Relaxed point defects in In6WO12 (R-3)

Each is one defect in a periodic cell, named by the atoms that it adds and removes. Nearby atoms may have rearranged, and its site needn't be the most stable one. Unless it was free, the lattice is the bulk crystal's, which may come from another functional.

O in place of one In atom (In23O49W4, charge -1), loosely relaxed in r2SCAN:
76
Lattice="-4.7584 -8.2418 0 4.7584 -8.2418 0 0 -5.4945 11.9342" pbc="T T T"
In -2.195 -10.701 0.175
In 1.358 -9.172 0.197
In 0.891 -13.075 0.273
O -1.129 -12.616 0.531
O 1.967 -11.134 0.5
O -0.856 -9.179 0.529
O -4.085 -9.701 1.044
O 3.153 -8.045 1.033
O 0.968 -15.186 1.054
O -0.95 -6.829 1.893
O 1.533 -5.561 1.884
O -0.783 -4.064 1.887
O 0.85 -12.761 2.432
O -1.983 -10.807 2.417
O 1.149 -9.301 2.402
In 2.209 -11.227 2.738
In -1.354 -12.765 2.813
In -0.857 -8.901 2.819
W -0.035 -5.503 2.962
In 1.266 -14.713 3.208
In -3.859 -10.271 3.191
In 2.589 -7.95 3.229
O -0.818 -14.668 3.378
O 3.663 -9.9 3.469
O -2.774 -8.374 3.613
O 0.642 -6.887 4.006
O 0.802 -4.149 4.017
O -1.724 -5.441 4.061
O -1.041 -12.016 4.824
O 1.601 -11.163 4.843
O -0.531 -9.351 4.927
O 2.56 -8.281 5.288
O -3.876 -10.088 5.421
In 3.454 -10.017 5.727
O 1.052 -14.994 5.773
W 0.053 -11.011 5.913
In -2.421 -8.676 5.861
In -3.327 -12.015 6.125
In 0.863 -7.55 6.142
In 2.555 -13.46 6.177
O -0.29 -14.996 6.327
O 3.886 -11.901 6.532
O -1.161 -7.114 6.534
O -2.916 -13.936 6.595
O 0.758 -12.355 7.013
O -1.615 -10.767 6.985
O 0.883 -9.66 7.056
O -0.25 -14.866 7.792
O -0.89 -17.687 7.853
O 1.703 -16.765 8
O 2.779 -13.582 8.422
O -3.617 -12.009 8.427
O 0.828 -7.304 8.452
In -2.566 -13.999 8.667
In 3.893 -11.72 8.734
In -1.308 -7.276 8.757
W 0.086 -16.595 9.026
In 0.863 -13.055 9.099
In -2.136 -10.72 9.095
In 1.359 -9.207 9.116
O -1.139 -12.666 9.463
O 2.025 -11.135 9.484
O -0.83 -9.195 9.541
O -1.597 -16.188 9.882
O 0.902 -15.162 9.998
O 0.604 -17.958 10.11
O -3.183 -13.868 10.833
O 4.094 -12.26 10.869
O -0.957 -6.804 10.882
O 0.848 -12.771 11.345
O -2.003 -10.834 11.345
O 1.167 -9.32 11.362
In -1.369 -12.775 11.711
In 2.234 -11.268 11.727
In -0.86 -8.932 11.736
W -4.752 -13.734 11.923

O in place of one In atom (In23O49W4, charge -3), loosely relaxed in r2SCAN:
76
Lattice="-4.7584 -8.2418 0 4.7584 -8.2418 0 0 -5.4945 11.9342" pbc="T T T"
In 0.844 -13.004 0.209
In -2.19 -10.724 0.239
In 1.313 -9.194 0.247
O -1.174 -12.661 0.613
O 1.979 -11.134 0.571
O -0.874 -9.135 0.573
O 0.964 -15.15 0.931
O 3.177 -8.202 1.023
O -4.012 -9.667 1.056
O 1.443 -5.741 1.779
O -0.63 -3.948 1.895
O -1.147 -6.742 1.969
O 0.88 -12.788 2.43
O -1.922 -10.801 2.429
O 1.133 -9.332 2.45
In 2.256 -11.302 2.818
In -1.397 -12.777 2.886
In -0.857 -8.892 2.864
W -0.021 -5.494 2.954
In 1.255 -14.776 3.059
O -0.877 -14.719 3.151
In -3.856 -10.33 3.156
In 2.558 -7.983 3.252
O 3.668 -9.905 3.498
O -2.789 -8.421 3.544
O 1.168 -4.233 3.899
O 0.565 -6.93 3.999
O -1.463 -5.049 4.083
O -0.959 -12.016 4.842
O 1.598 -11.096 4.922
O -0.574 -9.323 4.983
O 1.054 -14.335 5.131
O 2.543 -8.244 5.313
O -3.878 -10.176 5.372
O 0.655 -15.589 5.804
In 3.488 -9.958 5.752
In -2.473 -8.681 5.856
W 0.039 -11.008 5.993
In -3.349 -12.044 6.104
In 2.562 -13.411 6.197
In 0.816 -7.562 6.164
O -2.948 -13.953 6.548
O 3.873 -11.863 6.566
O -1.214 -7.082 6.555
O -1.659 -10.751 6.994
O 0.685 -12.333 7.113
O 0.865 -9.627 7.103
O -0.929 -17.692 7.871
O 1.653 -16.778 8.062
O -0.619 -14.918 8.179
O 2.73 -13.556 8.437
O -3.64 -12.051 8.388
O 0.835 -7.288 8.47
In -2.569 -13.944 8.638
In 3.906 -11.603 8.775
In -1.365 -7.268 8.769
W -0.021 -16.434 8.976
In -2.283 -10.627 9.124
In 0.819 -13.071 9.171
In 1.324 -9.189 9.17
O -1.168 -12.554 9.494
O 1.993 -11.125 9.507
O -0.85 -9.189 9.532
O 0.557 -18.088 10.054
O -1.562 -16.43 10.115
O 1.061 -15.25 10.107
O -3.16 -13.886 10.802
O 3.997 -12.35 10.853
O -0.85 -6.873 10.851
O 0.814 -12.794 11.371
O -1.989 -10.79 11.399
O 1.134 -9.331 11.4
In -1.435 -12.75 11.731
In 2.197 -11.257 11.707
In -0.879 -8.949 11.741
W -0.011 -5.526 11.89

O in place of one In atom (In23O49W4, charge +2, atomic moments summing to 2.6 μB), loosely relaxed in r2SCAN:
76
Lattice="-4.7584 -8.2418 0 4.7584 -8.2418 0 0 -5.4945 11.9342" pbc="T T T"
W 4.723 -8.263 0.006
In -2.234 -10.66 0.205
In 1.322 -9.196 0.2
In 0.887 -13.089 0.261
O -1.137 -12.599 0.528
O 1.989 -11.147 0.484
O -0.854 -9.184 0.556
O 0.968 -15.176 1.03
O 3.142 -8.056 1.041
O -4.131 -9.692 1.101
O 1.548 -5.6 1.926
O -0.741 -4.071 1.901
O -1.017 -6.815 1.955
O 0.843 -12.783 2.425
O 1.14 -9.33 2.411
O -2.014 -10.816 2.467
In 2.213 -11.239 2.714
In -1.351 -12.789 2.766
In -0.865 -8.916 2.823
W -0.028 -5.483 2.985
In 1.36 -14.732 3.115
In -3.905 -10.255 3.217
In 2.555 -7.947 3.175
O -0.786 -14.713 3.434
O 3.603 -9.898 3.556
O -2.762 -8.375 3.684
O 0.645 -6.943 4.002
O -1.726 -5.435 4.097
O 0.789 -4.187 4.094
O -1.043 -12.138 4.837
O 1.576 -11.242 4.82
O -0.491 -9.398 4.956
O -3.923 -10.06 5.439
O 2.685 -8.094 5.356
O 0.889 -14.906 5.815
W 0.027 -11.105 5.842
In 3.362 -10.005 5.785
In -2.416 -8.73 5.866
In 0.751 -7.65 6.053
In 2.591 -13.43 6.175
In -3.41 -11.944 6.166
O -0.365 -14.721 6.302
O -1.234 -7.123 6.491
O -2.917 -13.944 6.565
O 3.899 -11.878 6.568
O 1.221 -9.647 6.911
O -1.559 -10.689 6.981
O 0.727 -12.325 7.058
O -0.425 -14.822 7.67
O -0.825 -17.686 7.84
O 1.665 -16.688 7.963
O 0.798 -7.259 8.306
O 2.774 -13.572 8.393
O -3.559 -12.114 8.386
In -1.337 -7.268 8.748
In 3.936 -11.74 8.766
In -2.536 -14.112 8.862
W 0.123 -16.635 9.043
In -2.051 -10.804 9.095
In 1.394 -9.175 9.058
In 0.921 -12.996 9.18
O -1.103 -12.718 9.479
O 2.061 -11.102 9.488
O -0.79 -9.2 9.459
O -1.612 -16.093 9.768
O 0.903 -15.154 9.953
O 0.588 -18.009 10.092
O -3.143 -13.933 10.917
O 4.12 -12.276 10.868
O -0.928 -6.808 10.852
O -1.99 -10.831 11.308
O 1.179 -9.274 11.327
O 0.862 -12.764 11.383
In 2.222 -11.229 11.723
In -0.849 -8.949 11.701
In -1.371 -12.765 11.771

O in place of one In atom (In23O49W4, charge -2, atomic moments summing to 0.9 μB), loosely relaxed in r2SCAN:
76
Lattice="-4.7584 -8.2418 0 4.7584 -8.2418 0 0 -5.4945 11.9342" pbc="T T T"
In 0.853 -13.004 0.182
In -2.206 -10.714 0.24
In 1.329 -9.175 0.227
O 1.98 -11.117 0.536
O -1.164 -12.64 0.595
O -0.86 -9.167 0.566
O 0.999 -15.143 0.95
O 3.184 -8.138 1.026
O -4.023 -9.652 1.086
O -1.064 -6.8 1.932
O 1.487 -5.652 1.852
O -0.736 -4.025 1.901
O 0.872 -12.745 2.401
O 1.156 -9.295 2.435
O -1.959 -10.808 2.464
In -1.313 -12.763 2.848
In 2.23 -11.237 2.764
In -0.845 -8.872 2.856
In 1.364 -14.703 3.042
W -0.018 -5.487 2.962
O -0.791 -14.699 3.193
In -3.85 -10.253 3.199
In 2.596 -7.947 3.256
O 3.664 -9.904 3.507
O -2.767 -8.357 3.634
O 0.602 -6.911 4.007
O -1.675 -5.342 4.048
O 0.885 -4.17 3.99
O -1.042 -12.016 4.857
O 1.59 -11.176 4.883
O -0.515 -9.345 4.959
O 2.552 -8.257 5.312
O 0.832 -14.354 5.353
O -3.873 -10.122 5.407
O 0.557 -15.64 5.649
In 3.459 -9.987 5.756
In -2.378 -8.773 5.927
W 0.06 -11.036 5.97
In -3.345 -12.019 6.126
In 2.608 -13.44 6.181
In 0.828 -7.561 6.157
O 3.884 -11.873 6.535
O -1.232 -7.11 6.539
O -2.99 -13.943 6.562
O -1.639 -10.727 6.998
O 0.702 -12.365 7.085
O 0.885 -9.668 7.084
O -0.912 -17.732 7.877
O 1.658 -16.736 8.018
O -0.621 -14.974 8.076
O 2.762 -13.549 8.418
O -3.629 -12.043 8.399
O 0.829 -7.307 8.458
In -2.565 -13.965 8.633
In 3.91 -11.617 8.768
In -1.368 -7.262 8.791
W -0.031 -16.439 8.965
In -2.264 -10.642 9.137
In 0.847 -13.067 9.172
In 1.318 -9.202 9.167
O -1.15 -12.596 9.481
O 2.003 -11.127 9.515
O -0.849 -9.186 9.534
O 0.604 -18.031 10.052
O -1.565 -16.4 10.093
O 1.043 -15.194 10.065
O -3.157 -13.897 10.813
O 4.04 -12.31 10.864
O -0.86 -6.85 10.873
O 0.827 -12.769 11.388
O -1.979 -10.806 11.384
O 1.131 -9.329 11.412
In -1.414 -12.767 11.724
In 2.211 -11.253 11.723
In -0.884 -8.955 11.737
W 0.004 -5.506 11.901

W in place of one O atom (In24O47W5, charge +2), loosely relaxed in r2SCAN:
76
Lattice="-4.7584 -8.2418 0 4.7584 -8.2418 0 0 -5.4945 11.9342" pbc="T T T"
In 0.97 -12.882 0.158
In -2.155 -10.766 0.263
In 1.324 -9.223 0.28
O -1.092 -12.751 0.517
O 2.083 -11.124 0.612
O -0.84 -9.191 0.581
O 3.191 -8.109 0.947
O 0.719 -15.139 1.04
O -4.079 -9.702 0.995
W -1.089 -14.548 1.61
O 1.543 -5.866 1.896
O -0.56 -3.987 1.904
O -1.145 -6.769 1.951
O 0.779 -12.883 2.379
O -2.003 -10.772 2.433
O 1.165 -9.376 2.484
In -0.834 -8.911 2.813
In 2.229 -11.359 2.863
W 0.053 -5.504 2.908
In 1.607 -14.676 3.128
In -3.931 -10.266 3.141
In -1.483 -12.577 3.274
In 2.542 -7.985 3.393
O -2.77 -8.418 3.526
O 3.604 -9.931 3.607
O -1.629 -5.136 4.005
O 1.053 -4.245 3.988
O 0.533 -7.002 4.056
O 1.532 -11.142 4.927
O -0.713 -9.632 4.892
O -1.091 -12.328 5.239
O 1.076 -14.815 5.293
O -3.872 -10.085 5.395
O 2.847 -8.016 5.532
In -2.577 -8.524 5.73
In 3.471 -10.006 5.806
In -0.792 -14.368 6.009
In 2.533 -13.437 6.1
W 0.043 -10.882 6.088
In -3.334 -11.949 6.16
In 0.866 -7.458 6.174
O -1.17 -7.15 6.449
O 3.928 -11.938 6.489
O -2.792 -13.911 6.555
O 0.681 -12.47 7.017
O 0.99 -9.589 7.042
O -1.543 -10.684 7.13
O 1.535 -16.584 7.838
O -0.935 -17.769 7.916
O -0.629 -14.911 8.05
O 2.74 -13.629 8.36
O -3.6 -12.069 8.376
O 0.825 -7.254 8.424
In -1.385 -7.338 8.647
In -2.552 -13.972 8.738
In 3.884 -11.734 8.652
W 0.031 -16.518 9.015
In 0.819 -13.166 9.084
In 1.385 -9.148 9.142
In -2.175 -10.733 9.181
O 1.956 -11.159 9.35
O -1.135 -12.608 9.516
O -0.835 -9.178 9.518
O 0.715 -17.987 10.006
O -1.579 -16.377 10.066
O 0.987 -15.285 10.097
O 4.118 -12.407 10.728
O -0.932 -6.897 10.793
O -3.066 -13.886 10.868
O 0.842 -12.867 11.316
In 2.13 -11.263 11.43
O -1.952 -10.841 11.415
O 1.182 -9.357 11.375
In -1.278 -12.774 11.736
In -0.823 -8.991 11.743
W 0.04 -5.657 11.684

W in place of one O atom (In24O47W5, charge +4, atomic moments summing to 1.9 μB), loosely relaxed in r2SCAN:
76
Lattice="-4.7584 -8.2418 0 4.7584 -8.2418 0 0 -5.4945 11.9342" pbc="T T T"
In 0.946 -12.892 0.13
In -2.183 -10.723 0.214
In 1.333 -9.26 0.267
O -1.15 -12.834 0.527
O -0.846 -9.184 0.569
O 2.078 -11.181 0.702
O -4.133 -9.66 1.033
O 0.747 -15.155 1.092
O 3.19 -8.045 1.136
W -1.042 -14.514 1.626
O 1.657 -5.883 1.82
O -0.4 -4.072 1.794
O -1.069 -6.782 1.952
O 0.639 -12.962 2.405
O -2.039 -10.782 2.377
O 1.14 -9.406 2.468
In -0.845 -8.915 2.796
In 2.141 -11.364 2.904
W 0.087 -5.471 2.892
In 1.683 -14.68 3.13
In -3.934 -10.232 3.158
In -1.492 -12.503 3.299
In 2.475 -8.059 3.399
O -2.759 -8.42 3.528
O 3.583 -9.968 3.589
O -1.574 -5.084 3.918
O 0.585 -7.006 4.018
O 1.072 -4.266 3.987
O 1.553 -11.237 4.946
O -0.702 -9.694 4.851
O -1.095 -12.356 5.24
O 1.11 -14.774 5.255
O -3.859 -10.092 5.385
O 2.885 -7.993 5.475
In -2.577 -8.513 5.734
In 3.468 -10.008 5.813
In -0.762 -14.363 6.015
In 2.527 -13.393 6.097
W 0.033 -10.879 6.108
In -3.343 -11.954 6.194
In 0.875 -7.427 6.165
O -1.17 -7.129 6.417
O 3.946 -11.937 6.498
O -2.77 -13.911 6.562
O 0.658 -12.461 7.03
O 1.022 -9.559 6.977
O -1.524 -10.687 7.142
O 1.538 -16.586 7.838
O -0.944 -17.758 7.91
O -0.592 -14.9 8.05
O 2.741 -13.615 8.367
O -3.601 -12.085 8.406
O 0.811 -7.241 8.417
In -1.382 -7.318 8.64
In -2.532 -13.992 8.734
In 3.888 -11.73 8.684
W 0.034 -16.519 9.002
In 0.822 -13.173 9.086
In 1.392 -9.133 9.098
In -2.181 -10.741 9.196
O 1.946 -11.144 9.332
O -1.132 -12.626 9.547
O -0.854 -9.163 9.507
O 0.665 -18.025 10.005
O -1.595 -16.335 10.04
O 0.991 -15.335 10.129
O 4.022 -12.39 10.846
O -3.109 -13.889 10.868
O -1.007 -6.859 10.863
O 0.894 -12.888 11.33
O 1.168 -9.295 11.338
In 2.043 -11.206 11.409
O -1.964 -10.845 11.424
In -1.239 -12.762 11.735
In -0.851 -8.977 11.697
W 0.05 -5.644 11.704

W in place of one O atom (In24O47W5, charge +6), loosely relaxed in r2SCAN:
76
Lattice="-4.7584 -8.2418 0 4.7584 -8.2418 0 0 -5.4945 11.9342" pbc="T T T"
In -2.307 -10.699 0.194
In 1.262 -9.336 0.23
O -0.89 -9.214 0.552
O -1.18 -12.56 0.71
O 1.894 -11.407 0.722
O 3.03 -8.291 1.019
O 0.492 -1.621 0.968
In -2.201 -5.421 1.608
O 0.418 -15.417 1.673
O -0.606 -6.783 1.832
O -0.624 -4.091 2.004
O 2 -5.951 2.242
O -2.122 -10.702 2.432
O 1.081 -9.324 2.437
In -0.91 -8.939 2.726
O 0.792 -13.056 2.926
In -1.465 -12.605 2.887
In 2.026 -11.117 2.933
In -4.061 -10.44 3.084
In 2.574 -7.923 3.111
W 0.967 -14.931 3.315
W 0.155 -5.647 3.27
O 3.558 -9.825 3.523
O -2.71 -8.165 3.523
O 1.114 -4.252 4.016
O 0.593 -7.151 4.161
O -1.401 -5.382 4.167
O -0.731 -9.677 4.772
O -0.991 -12.39 4.913
O 1.606 -11.115 4.973
O 0.985 -14.802 5.251
O -3.89 -10.054 5.263
O 2.874 -7.862 5.287
In 3.461 -9.885 5.736
In -2.499 -8.654 5.823
In -0.873 -14.233 6.038
W -0.035 -10.933 5.954
In 2.538 -13.425 6.208
In -3.464 -11.939 6.201
In 0.926 -7.532 6.287
O 3.882 -11.836 6.501
O -1.173 -7.175 6.456
O -2.857 -13.89 6.584
O 0.573 -12.528 6.945
O -1.694 -10.75 6.968
O 0.8 -9.669 7.041
O -1.137 -17.586 7.799
O 1.465 -16.497 7.787
O -0.687 -14.806 8.067
O 2.739 -13.573 8.391
O -3.667 -12.156 8.416
O 0.8 -7.338 8.478
In 3.889 -11.586 8.706
In -1.428 -7.319 8.658
In -2.684 -13.982 8.831
W -0.094 -16.389 8.884
In 0.875 -12.934 9.085
In -2.229 -10.727 9.065
In 1.336 -9.24 9.21
O -1.16 -12.57 9.458
O 0.554 -18.155 9.637
O 2.049 -11.146 9.557
O -0.96 -9.179 9.605
O -1.634 -16.369 10.06
O 0.945 -15.528 10.177
O -1.023 -6.73 10.753
O -0.574 -20.372 11.139
O -3.21 -13.807 11.068
O 0.917 -12.901 11.296
In -1.216 -12.902 11.533
O -2.202 -10.977 11.497
O 1.095 -9.464 11.459
In 0.516 -18.392 11.625
In -0.854 -8.856 11.771
W 4.583 -13.844 11.87
In 2.164 -11.318 11.877

W in place of one O atom (In24O47W5, charge +8), loosely relaxed in r2SCAN:
76
Lattice="-4.7584 -8.2418 0 4.7584 -8.2418 0 0 -5.4945 11.9342" pbc="T T T"
W 0.041 -16.421 0.069
In 1.425 -9.161 0.197
In 0.915 -13.051 0.333
In -2.321 -10.664 0.273
O -1.114 -12.649 0.471
O -0.798 -9.266 0.469
O 1.904 -11.136 0.556
O 3.148 -7.747 0.974
O 0.987 -15.235 1.149
O 0.491 -1.551 1.097
O 1.521 -5.391 1.83
O -0.903 -6.853 1.971
O -0.935 -4.077 2.031
O -1.973 -10.852 2.438
O 1.166 -9.243 2.428
O 0.881 -12.825 2.554
In -1.318 -12.78 2.674
In -0.87 -8.993 2.663
In 2.046 -11.14 2.752
W -0.009 -5.429 2.843
In 2.722 -7.931 3.053
In -3.859 -10.29 3.194
In 1.445 -14.735 3.252
O 3.612 -9.848 3.47
O -0.813 -14.576 3.614
O -2.721 -8.46 3.557
O 1.153 -6.802 3.841
O 0.746 -4.127 4.057
O -1.312 -5.85 4.336
O 1.561 -11.189 5.002
O -0.564 -9.393 4.996
O -1.329 -12.079 5.101
In 0.146 -7.243 5.444
O 1.106 -14.914 5.498
In 3.51 -10.306 5.502
O -3.865 -10.144 5.485
O 3.057 -8.15 5.603
In -0.786 -14.167 5.706
In -2.632 -8.537 5.721
W -0.096 -10.974 5.951
In -3.479 -12.139 6.073
In 2.453 -13.485 6.253
O 3.893 -12.003 6.586
O -2.761 -14.348 6.661
O -1.263 -7.269 6.823
O 0.53 -12.621 6.938
O 1.271 -9.487 7.033
W 2.409 -8.08 7.31
O -1.021 -10.563 7.427
O 1.566 -16.935 7.835
O -1.167 -17.627 8.062
O -3.53 -12.017 8.224
O -0.986 -15.259 8.293
O 2.736 -13.535 8.433
O 1.102 -7.493 8.63
In 3.904 -11.713 8.738
W 0.309 -16.584 8.988
In -2.718 -13.831 9.005
In -1.252 -7.107 8.959
In 0.839 -13.008 9.151
In -2.224 -10.758 9.297
In 0.807 -9.601 9.289
O 2.03 -11.193 9.525
O -1.143 -12.608 9.55
O -1.123 -9.043 9.674
O 1.025 -15.218 9.918
O 0.456 -18.026 10.051
O -0.275 -20.661 10.682
O 3.652 -14.965 11.029
O -3.056 -14.205 11.026
O 0.869 -12.805 11.343
O -2.01 -10.844 11.444
O 1.119 -9.315 11.37
In -1.292 -12.785 11.79
In 2.233 -11.297 11.754
In -0.877 -8.783 11.899

W in place of one O atom (In24O47W5, charge -2), loosely relaxed in r2SCAN:
76
Lattice="-4.7584 -8.2418 0 4.7584 -8.2418 0 0 -5.4945 11.9342" pbc="T T T"
W -0.008 -16.422 0.034
In 0.893 -12.894 0.03
In -2.253 -10.63 0.14
In 1.39 -9.152 0.168
O -1.146 -12.548 0.347
O 1.942 -11.112 0.574
O -0.783 -9.18 0.585
O 2.959 -7.743 0.83
O -3.46 -6.897 0.767
O 0.524 -1.615 1.024
O 1.233 -5.626 1.68
W -0.372 -14.82 1.823
O -0.853 -4.076 1.961
O -1.101 -6.901 2.091
O 0.781 -12.959 2.261
O -2.006 -10.805 2.4
O 1.25 -9.347 2.484
In 2.127 -11.387 2.783
In -0.77 -9.026 2.786
W -0.034 -5.518 2.943
In -1.653 -12.764 2.976
In -3.919 -10.212 3.158
In 2.691 -8.009 3.32
In 1.665 -14.843 3.402
O 3.582 -10.059 3.635
O -2.58 -8.592 3.757
O 0.989 -4.167 3.955
O 0.69 -6.882 4.066
O -1.639 -5.261 4.148
O 1.535 -11.3 4.887
O -0.424 -9.494 4.935
O -1.05 -12.293 5.07
O 1.094 -14.902 5.54
O -3.928 -10.085 5.452
O 2.797 -8.095 5.502
In -0.877 -14.413 5.829
In 3.431 -10.074 5.794
In -2.467 -8.677 5.916
W 0.065 -10.978 6.006
In -3.377 -11.981 6.118
In 2.531 -13.507 6.229
In 0.855 -7.561 6.152
O -2.809 -13.926 6.508
O 3.903 -11.981 6.529
O -1.133 -7.164 6.53
O -1.625 -10.632 6.99
O 0.638 -12.448 7.09
O 1.038 -9.726 7.07
O -0.872 -17.81 7.849
O 1.602 -16.501 7.901
O -0.739 -14.997 7.89
O -3.577 -12.082 8.34
O 2.741 -13.566 8.416
O 0.838 -7.294 8.384
In 3.93 -11.669 8.728
In -2.59 -14.007 8.798
In -1.341 -7.232 8.821
W -0.022 -16.446 8.923
In -2.164 -10.699 9.138
In 0.84 -13.019 9.186
In 1.323 -9.203 9.174
O 2.002 -11.152 9.443
O -1.172 -12.608 9.461
O -0.837 -9.149 9.458
O 0.754 -17.923 9.896
O -1.611 -16.419 9.957
O 0.805 -15.139 10.024
O -0.527 -20.449 10.76
O 3.549 -15.018 10.938
O -3.03 -14.136 10.913
O 0.76 -12.736 11.339
O -1.894 -10.736 11.343
O 1.11 -9.342 11.346
In 2.224 -11.243 11.636
In -1.412 -12.751 11.775
In -0.844 -8.822 11.794

W in place of one O atom (In24O47W5, charge +3, atomic moments summing to 0.9 μB), loosely relaxed in r2SCAN:
76
Lattice="-4.7584 -8.2418 0 4.7584 -8.2418 0 0 -5.4945 11.9342" pbc="T T T"
In 0.938 -12.895 0.139
In -2.177 -10.748 0.242
In 1.327 -9.23 0.275
O -1.158 -12.831 0.523
O 2.057 -11.15 0.637
O -0.846 -9.19 0.571
O -4.125 -9.686 1.005
O 3.166 -8.059 0.984
O 0.708 -15.181 1.123
W -1.046 -14.533 1.671
O 1.588 -5.861 1.807
O -0.531 -4.021 1.874
O -1.091 -6.778 1.95
O 0.739 -12.951 2.369
O -2.019 -10.775 2.402
O 1.169 -9.385 2.483
In -0.827 -8.926 2.805
In 2.217 -11.381 2.861
W 0.098 -5.496 2.904
In 1.697 -14.683 3.139
In -3.93 -10.25 3.147
In -1.473 -12.537 3.296
In 2.55 -8.023 3.394
O -2.751 -8.427 3.526
O 3.599 -9.96 3.605
O 0.569 -6.976 4.041
O -1.583 -5.114 3.976
O 1.065 -4.252 3.978
O 1.521 -11.182 4.911
O -0.704 -9.646 4.88
O 1.095 -14.8 5.271
O -1.106 -12.328 5.256
O -3.864 -10.091 5.389
O 2.857 -8.016 5.521
In -2.568 -8.53 5.735
In 3.473 -10.01 5.813
In -0.781 -14.369 6.004
In 2.54 -13.428 6.102
W 0.049 -10.882 6.094
In -3.327 -11.947 6.181
In 0.876 -7.449 6.179
O -1.163 -7.144 6.434
O 3.937 -11.938 6.492
O -2.784 -13.911 6.558
O 0.682 -12.469 7.016
O 1.011 -9.58 7.02
O -1.531 -10.676 7.137
O 1.536 -16.579 7.839
O -0.931 -17.766 7.916
O -0.624 -14.909 8.046
O 2.745 -13.623 8.363
O -3.6 -12.072 8.391
O 0.817 -7.244 8.428
In -1.388 -7.333 8.642
In -2.548 -13.975 8.739
In 3.886 -11.733 8.666
W 0.029 -16.513 9.007
In 0.821 -13.172 9.079
In 1.38 -9.138 9.125
In -2.176 -10.735 9.186
O 1.947 -11.149 9.327
O -1.132 -12.617 9.529
O -0.847 -9.171 9.521
O 0.697 -17.99 10.01
O -1.588 -16.365 10.063
O 0.98 -15.288 10.104
O 4.067 -12.369 10.788
O -0.974 -6.876 10.81
O -3.105 -13.848 10.878
O 0.87 -12.863 11.32
In 2.085 -11.229 11.402
O -1.976 -10.851 11.422
O 1.163 -9.324 11.36
In -1.259 -12.768 11.734
In -0.849 -8.996 11.73
W 0.018 -5.653 11.693

W in place of one O atom (In24O47W5, charge +1, atomic moments summing to 0.9 μB), loosely relaxed in r2SCAN:
76
Lattice="-4.7584 -8.2418 0 4.7584 -8.2418 0 0 -5.4945 11.9342" pbc="T T T"
In 0.98 -12.898 0.169
In -2.166 -10.759 0.256
In 1.36 -9.221 0.274
O -1.08 -12.726 0.517
O 2.072 -11.132 0.624
O -0.802 -9.207 0.582
O -4.078 -9.848 0.934
O 0.703 -15.127 1.002
O 3.204 -8.087 0.962
W -1.115 -14.524 1.618
O 1.534 -5.852 1.905
O -0.6 -4.014 1.919
O -1.147 -6.788 1.952
O 0.793 -12.874 2.393
O -1.979 -10.759 2.45
O 1.186 -9.37 2.493
In -0.817 -8.908 2.808
In 2.229 -11.36 2.865
W 0.042 -5.512 2.909
In 1.569 -14.689 3.126
In -3.929 -10.252 3.097
In -1.491 -12.572 3.279
In 2.563 -7.982 3.398
O -2.764 -8.418 3.527
O 3.612 -9.942 3.617
O -1.644 -5.164 4.017
O 1.045 -4.24 3.988
O 0.53 -7.013 4.064
O 1.531 -11.148 4.93
O -0.707 -9.632 4.89
O 1.063 -14.826 5.305
O -1.108 -12.324 5.253
O -3.864 -10.086 5.387
O 2.846 -8.023 5.544
In -2.571 -8.529 5.736
In 3.482 -10.011 5.806
In -0.805 -14.374 6.015
In 2.529 -13.447 6.096
W 0.045 -10.88 6.094
In -3.333 -11.952 6.153
In 0.862 -7.461 6.179
O 3.931 -11.948 6.482
O -1.17 -7.156 6.462
O -2.802 -13.915 6.563
O 0.673 -12.468 7.012
O 1.001 -9.584 7.038
O -1.534 -10.657 7.137
O 1.534 -16.569 7.837
O -0.914 -17.784 7.906
O -0.643 -14.91 8.051
O 2.724 -13.628 8.336
O -3.586 -12.056 8.364
O 0.819 -7.248 8.433
In 3.884 -11.741 8.645
In -1.39 -7.321 8.685
In -2.56 -13.966 8.766
W 0.031 -16.521 9.017
In 0.816 -13.165 9.082
In 1.366 -9.152 9.147
In -2.166 -10.725 9.196
O 1.933 -11.162 9.31
O -1.127 -12.593 9.505
O -0.835 -9.169 9.518
O 0.732 -17.971 10.012
O -1.586 -16.39 10.049
O 0.966 -15.273 10.088
O 4.078 -12.358 10.687
O -1.02 -6.886 10.823
O -3.007 -13.885 10.9
O 0.851 -12.868 11.311
In 2.165 -11.275 11.392
O -1.926 -10.826 11.424
O 1.188 -9.402 11.351
In -1.268 -12.778 11.738
W 0.041 -5.631 11.674
In -0.793 -8.931 11.766
